Relaxed structures: P63mc BeO(10-10) on P213 FeSi(100)

5 cells of BeO(10-10) on 3 of FeSi(100), with [0001] along [010]; the film is strained by +0.7% and −1.8% in the plane and +0.4% along its normal. The learned potential PET-MAD placed the film on the substrate, for up to three pairs of terminations. DFT then relaxed up to 6 Å on each side of the interface, with the rest of the substrate held and the rest of the film rigid, and the same atoms of each slab alone.

The interface (70 Be, 66 Fe, 70 O and 66 Si atoms), relaxed in r2SCAN+rVV10:
272
Lattice="4.3987 0 0 0 13.196 0 0 0 53.76" pbc="T T F"
Si 3.885 1.784 7.143
Si 3.885 6.183 7.143
Si 3.885 10.582 7.143
Fe 1.69 2.608 7.177
Fe 1.69 7.007 7.177
Fe 1.69 11.405 7.177
Si 1.798 0.404 7.809
Si 1.798 4.802 7.809
Si 1.798 9.201 7.809
Fe 3.938 3.939 8.02
Fe 3.938 8.338 8.02
Fe 3.938 12.737 8.02
Fe 0.479 1.694 9.25
Si 2.604 2.604 9.287
Fe 0.479 6.093 9.25
Si 2.604 7.003 9.287
Fe 0.479 10.491 9.25
Si 2.604 11.401 9.287
Si 0.401 3.992 10.113
Si 0.401 8.391 10.113
Si 0.401 12.789 10.113
Fe 2.691 0.493 10.205
Fe 2.691 4.891 10.205
Fe 2.691 9.29 10.205
Fe 1.706 2.692 11.404
Fe 1.706 7.091 11.404
Fe 1.706 11.489 11.404
Si 3.991 1.797 11.501
Si 3.991 6.195 11.501
Si 3.991 10.594 11.501
Si 1.798 0.401 12.297
Si 1.798 4.8 12.297
Si 1.798 9.199 12.297
Fe 3.902 3.902 12.392
Fe 3.902 8.301 12.392
Fe 3.902 12.699 12.392
Fe 0.497 1.703 13.598
Fe 0.497 6.101 13.598
Fe 0.497 10.5 13.598
Si 2.601 2.601 13.693
Si 2.601 6.999 13.693
Si 2.601 11.398 13.693
Si 0.401 3.997 14.496
Si 0.401 8.396 14.496
Si 0.401 12.795 14.496
Fe 2.696 0.497 14.591
Fe 2.696 4.895 14.591
Fe 2.696 9.294 14.591
Fe 1.703 2.696 15.797
Fe 1.703 7.095 15.797
Fe 1.703 11.493 15.797
Si 3.997 1.798 15.893
Si 3.997 6.197 15.893
Si 3.997 10.595 15.893
Si 1.798 0.401 16.695
Si 1.798 4.8 16.695
Si 1.798 9.199 16.695
Fe 3.902 3.902 16.791
Fe 3.902 8.301 16.791
Fe 3.902 12.699 16.791
Fe 0.497 1.703 17.997
Fe 0.497 6.101 17.997
Fe 0.497 10.5 17.997
Si 2.601 2.601 18.092
Si 2.601 6.999 18.092
Si 2.601 11.398 18.092
Si 0.401 3.997 18.895
Si 0.401 8.396 18.895
Si 0.401 12.795 18.895
Fe 2.696 0.497 18.99
Fe 2.696 4.895 18.99
Fe 2.696 9.294 18.99
Fe 1.703 2.696 20.196
Fe 1.703 7.095 20.196
Fe 1.703 11.493 20.196
Si 3.997 1.798 20.291
Si 3.997 6.197 20.291
Si 3.997 10.595 20.291
Si 1.798 0.401 21.094
Si 1.798 4.8 21.094
Si 1.798 9.199 21.094
Fe 3.902 3.902 21.189
Fe 3.902 8.301 21.189
Fe 3.902 12.699 21.189
Fe 0.497 1.703 22.395
Fe 0.497 6.101 22.395
Fe 0.497 10.5 22.395
Si 2.601 2.601 22.491
Si 2.601 6.999 22.491
Si 2.601 11.398 22.491
Si 0.401 3.997 23.293
Si 0.401 8.396 23.293
Si 0.401 12.795 23.293
Fe 2.696 0.497 23.389
Fe 2.696 4.895 23.389
Fe 2.696 9.294 23.389
Fe 1.703 2.696 24.595
Fe 1.703 7.095 24.595
Fe 1.703 11.493 24.595
Si 3.997 1.798 24.69
Si 3.997 6.197 24.69
Si 3.997 10.595 24.69
Si 1.795 0.399 25.498
Si 1.791 4.798 25.493
Si 1.799 9.199 25.498
Fe 3.903 3.904 25.577
Fe 3.904 8.303 25.583
Fe 3.907 12.697 25.582
Fe 0.49 1.71 26.788
Fe 0.489 6.107 26.785
Fe 0.5 10.501 26.793
Si 2.595 2.61 26.881
Si 2.598 7.006 26.877
Si 2.602 11.405 26.892
Fe 2.697 0.507 27.734
Si 0.386 3.995 27.715
Fe 2.691 4.903 27.729
Si 0.407 8.388 27.703
Si 0.402 12.796 27.724
Fe 2.723 9.294 27.778
Fe 1.705 2.647 28.982
Fe 1.716 7.061 28.969
Fe 1.72 11.423 28.991
Si 3.964 1.845 29.143
Si 3.978 6.246 29.115
Si 3.989 10.631 29.124
Si 1.683 4.845 29.747
Si 1.711 0.409 29.767
Si 1.67 9.212 29.776
Fe 3.849 4.098 30.013
Fe 3.875 12.786 29.983
Fe 3.815 8.405 30.168
O 4.006 7.148 31.928
O 4.033 12.37 31.938
Be 2.473 4.431 32.011
O 4.04 4.425 31.976
Be 2.452 7.118 32.026
Be 2.481 9.69 32.037
O 4.034 9.674 31.961
Be 2.462 12.377 31.977
Be 2.498 1.805 32.115
O 4.018 1.804 32.061
Be 0.195 5.789 32.623
Be 0.212 11.031 32.613
Be 0.193 0.497 32.7
O 1.846 0.478 32.729
Be 0.208 3.1 32.703
O 1.854 3.128 32.716
O 1.849 5.782 32.665
Be 0.203 8.403 32.736
O 1.861 11.038 32.652
O 1.841 8.398 32.763
O 4.059 5.776 34.232
O 4.065 11.037 34.231
Be 2.414 0.477 34.295
O 4.058 0.471 34.286
Be 2.417 3.13 34.291
O 4.061 3.136 34.289
Be 2.41 5.77 34.268
Be 2.411 8.404 34.307
O 4.056 8.402 34.288
Be 2.415 11.044 34.258
Be 0.202 4.454 35.04
O 1.862 4.456 35.046
Be 0.202 7.08 35.048
Be 0.203 9.731 35.044
Be 0.203 12.351 35.041
O 1.863 12.351 35.049
Be 0.201 1.804 35.05
O 1.862 1.806 35.055
O 1.86 7.079 35.057
O 1.862 9.731 35.051
Be 2.408 1.808 36.604
O 4.061 1.805 36.596
Be 2.408 4.447 36.604
O 4.061 4.444 36.596
Be 2.408 7.086 36.604
O 4.061 7.083 36.596
Be 2.408 9.725 36.604
O 4.061 9.722 36.596
Be 2.408 12.364 36.604
O 4.061 12.361 36.596
Be 0.208 0.487 37.384
O 1.862 0.486 37.392
Be 0.208 3.126 37.384
O 1.862 3.125 37.392
Be 0.208 5.766 37.384
O 1.862 5.764 37.392
Be 0.208 8.405 37.384
O 1.862 8.403 37.392
Be 0.208 11.044 37.384
O 1.862 11.043 37.392
Be 2.408 0.488 38.941
O 4.061 0.485 38.934
Be 2.408 3.127 38.941
O 4.061 3.124 38.934
Be 2.408 5.766 38.941
O 4.061 5.763 38.934
Be 2.408 8.405 38.941
O 4.061 8.403 38.934
Be 2.408 11.045 38.941
O 4.061 11.042 38.934
Be 0.208 1.807 39.722
O 1.862 1.805 39.73
Be 0.208 4.446 39.722
O 1.862 4.445 39.73
Be 0.208 7.085 39.722
O 1.862 7.084 39.73
Be 0.208 9.724 39.722
O 1.862 9.723 39.73
Be 0.208 12.364 39.722
O 1.862 12.362 39.73
Be 2.408 1.808 41.279
O 4.061 1.805 41.272
Be 2.408 4.447 41.279
O 4.061 4.444 41.272
Be 2.408 7.086 41.279
O 4.061 7.083 41.272
Be 2.408 9.725 41.279
O 4.061 9.722 41.272
Be 2.408 12.364 41.279
O 4.061 12.361 41.272
Be 0.208 0.487 42.06
O 1.862 0.486 42.068
Be 0.208 3.126 42.06
O 1.862 3.125 42.068
Be 0.208 5.766 42.06
O 1.862 5.764 42.068
Be 0.208 8.405 42.06
O 1.862 8.403 42.068
Be 0.208 11.044 42.06
O 1.862 11.043 42.068
Be 2.396 0.486 43.625
O 4.058 0.487 43.61
Be 2.396 3.125 43.625
O 4.058 3.126 43.61
Be 2.396 5.764 43.625
O 4.058 5.766 43.61
Be 2.396 8.404 43.625
O 4.058 8.405 43.61
Be 2.396 11.043 43.625
O 4.058 11.044 43.61
Be 0.223 1.807 44.349
Be 0.223 4.446 44.349
Be 0.223 7.085 44.349
Be 0.223 9.725 44.349
Be 0.223 12.364 44.349
O 1.857 1.805 44.39
O 1.857 4.445 44.39
O 1.857 7.084 44.39
O 1.857 9.723 44.39
O 1.857 12.362 44.39
Be 2.394 1.807 46.045
O 4.057 1.806 45.972
Be 2.394 4.446 46.045
O 4.057 4.445 45.972
Be 2.394 7.085 46.045
O 4.057 7.084 45.972
Be 2.394 9.725 46.045
O 4.057 9.723 45.972
Be 2.394 12.364 46.045
O 4.057 12.362 45.972
Be 0.354 0.487 46.46
Be 0.354 3.126 46.46
Be 0.354 5.765 46.46
Be 0.354 8.404 46.46
Be 0.354 11.043 46.46
O 1.835 0.487 46.695
O 1.835 3.127 46.695
O 1.835 5.766 46.695
O 1.835 8.405 46.695
O 1.835 11.044 46.695

The strained slab of P63mc BeO(10-10) alone (70 Be and 70 O atoms), relaxed in r2SCAN+rVV10:
140
Lattice="4.3987 0 0 0 13.196 0 0 0 28" pbc="T T F"
O 4.037 1.804 6.629
O 4.037 4.443 6.629
O 4.037 7.082 6.629
O 4.037 9.722 6.629
O 4.037 12.361 6.629
Be 2.558 1.804 6.851
Be 2.558 4.444 6.851
Be 2.558 7.083 6.851
Be 2.558 9.722 6.851
Be 2.558 12.361 6.851
Be 0.2 0.485 7.269
O 1.865 0.485 7.345
Be 0.2 3.124 7.269
O 1.865 3.124 7.345
Be 0.2 5.763 7.269
O 1.865 5.763 7.345
Be 0.2 8.402 7.269
O 1.865 8.402 7.345
Be 0.2 11.041 7.269
O 1.865 11.041 7.345
O 4.059 0.484 8.937
O 4.06 3.123 8.937
O 4.059 5.763 8.937
O 4.059 8.402 8.937
O 4.059 11.041 8.937
Be 2.424 0.485 8.971
Be 2.425 3.124 8.971
Be 2.424 5.763 8.971
Be 2.424 8.402 8.971
Be 2.424 11.042 8.971
Be 0.198 1.804 9.7
O 1.863 1.805 9.715
Be 0.198 4.443 9.7
O 1.863 4.444 9.715
Be 0.197 7.082 9.7
O 1.863 7.083 9.716
Be 0.198 9.721 9.7
O 1.863 9.722 9.715
Be 0.197 12.361 9.7
O 1.863 12.361 9.716
Be 2.41 1.806 11.27
O 4.064 1.803 11.263
Be 2.41 4.445 11.27
O 4.064 4.442 11.263
Be 2.41 7.084 11.27
O 4.064 7.081 11.263
Be 2.41 9.723 11.27
O 4.064 9.72 11.263
Be 2.41 12.363 11.27
O 4.064 12.36 11.263
Be 0.211 0.486 12.051
O 1.865 0.484 12.059
Be 0.211 3.125 12.051
O 1.865 3.123 12.059
Be 0.211 5.764 12.051
O 1.865 5.763 12.059
Be 0.211 8.403 12.051
O 1.865 8.402 12.059
Be 0.211 11.042 12.051
O 1.865 11.041 12.059
Be 2.41 0.486 13.608
O 4.064 0.483 13.601
Be 2.41 3.126 13.608
O 4.064 3.123 13.601
Be 2.41 5.765 13.608
O 4.064 5.762 13.601
Be 2.41 8.404 13.608
O 4.064 8.401 13.601
Be 2.41 11.043 13.608
O 4.064 11.04 13.601
Be 0.211 1.805 14.389
O 1.865 1.804 14.397
Be 0.211 4.444 14.389
O 1.865 4.443 14.397
Be 0.211 7.084 14.389
O 1.865 7.082 14.397
Be 0.211 9.723 14.389
O 1.865 9.721 14.397
Be 0.211 12.362 14.389
O 1.865 12.361 14.397
Be 2.41 1.806 15.946
O 4.064 1.803 15.939
Be 2.41 4.445 15.946
O 4.064 4.442 15.939
Be 2.41 7.084 15.946
O 4.064 7.081 15.939
Be 2.41 9.723 15.946
O 4.064 9.72 15.939
Be 2.41 12.363 15.946
O 4.064 12.36 15.939
Be 0.211 0.486 16.727
O 1.865 0.484 16.735
Be 0.211 3.125 16.727
O 1.865 3.123 16.735
Be 0.211 5.764 16.727
O 1.865 5.763 16.735
Be 0.211 8.403 16.727
O 1.865 8.402 16.735
Be 0.211 11.042 16.727
O 1.865 11.041 16.735
Be 2.399 0.484 18.291
O 4.06 0.486 18.277
Be 2.399 3.123 18.291
O 4.06 3.125 18.277
Be 2.399 5.763 18.291
O 4.06 5.764 18.277
Be 2.399 8.402 18.291
O 4.06 8.403 18.277
Be 2.399 11.041 18.291
O 4.06 11.042 18.277
Be 0.226 1.805 19.016
Be 0.226 4.444 19.016
Be 0.226 7.084 19.016
Be 0.226 9.723 19.016
Be 0.226 12.362 19.016
O 1.859 1.804 19.056
O 1.859 4.443 19.056
O 1.859 7.082 19.056
O 1.859 9.721 19.056
O 1.859 12.361 19.056
O 4.059 1.804 20.638
O 4.059 4.443 20.638
O 4.059 7.082 20.638
O 4.059 9.722 20.638
O 4.059 12.361 20.638
Be 2.397 1.805 20.712
Be 2.397 4.445 20.712
Be 2.397 7.084 20.712
Be 2.397 9.723 20.712
Be 2.397 12.362 20.712
Be 0.357 0.485 21.127
Be 0.357 3.124 21.127
Be 0.357 5.763 21.127
Be 0.357 8.402 21.127
Be 0.357 11.042 21.127
O 1.837 0.486 21.361
O 1.837 3.125 21.361
O 1.837 5.764 21.361
O 1.837 8.403 21.361
O 1.837 11.042 21.361
